Relaxed crystal structures

TaV2O6 (P1), relaxed in r2SCAN+U:
{"group": "P1", "cell": {"a": 3.708, "b": 5.089, "c": 6.14, "alpha": 68.16, "beta": 79.1, "gamma": 73.69}, "sites": [["Ta", "1a", 0, 0, 0], ["V", "1a", 0.3345, 0.2139, 0.3706], ["V", "1a", 0.9624, 0.6925, 0.5636], ["O", "1a", 0.1171, 0.277, 0.6828], ["O", "1a", 0.1724, 0.6302, 0.2612], ["O", "1a", 0.4692, 0.1346, 0.052], ["O", "1a", 0.4871, 0.7583, 0.5433], ["O", "1a", 0.8872, 0.1132, 0.3366], ["O", "1a", 0.9274, 0.7621, 0.8555]]}

VReO6 (R3), relaxed in r2SCAN+U:
{"group": "R3", "cell": {"a": 5.06, "c": 13.167}, "sites": [["V", "3a", 0, 0, 0.017], ["Re", "3a", 0, 0, 0.5093], ["O", "9b", 0.5923, -0.0007, 0.2381], ["O", "9b", 0.4128, -0.0005, 0.7396]]}

VReO6 (P1), no spin, relaxed in r2SCAN+U:
{"group": "P1", "cell": {"a": 5.408, "b": 5.205, "c": 5.241, "alpha": 59.39, "beta": 56.96, "gamma": 57}, "sites": [["V", "1a", 0.017, 0.017, 0.017], ["Re", "1a", 0.5036, 0.4981, 0.5328], ["O", "1a", 0.7942, 0.6586, 0.2732], ["O", "1a", 0.1961, 0.833, 0.6866], ["O", "1a", 0.618, 0.2596, 0.8553], ["O", "1a", 0.1259, 0.3317, 0.7749], ["O", "1a", 0.6896, 0.1794, 0.3495], ["O", "1a", 0.286, 0.766, 0.181]]}

Li3VO4 (Pnma), relaxed in r2SCAN+U:
{"group": "Pnma", "cell": {"a": 10.794, "b": 6.295, "c": 5.054}, "sites": [["Li", "8d", 0.1665, 0.5043, 0.3122], ["Li", "4c", 0.4209, 0.75, 0.1927], ["V", "4c", 0.4142, 0.25, 0.3169], ["O", "8d", 0.3384, 0.0274, 0.2072], ["O", "4c", 0.0636, 0.25, 0.2943], ["O", "4c", 0.0862, 0.75, 0.157]]}

Li3VO4 (I-43m), relaxed in r2SCAN+U:
{"group": "I-43m", "cell": {"a": 8.112}, "sites": [["V", "8c", 0.1391, 0.1391, 0.1391], ["Li", "24g", 0.3754, 0.3754, 0.1215], ["O", "8c", 0.8871, 0.8871, 0.8871], ["O", "24g", 0.1222, 0.1222, 0.3529]]}
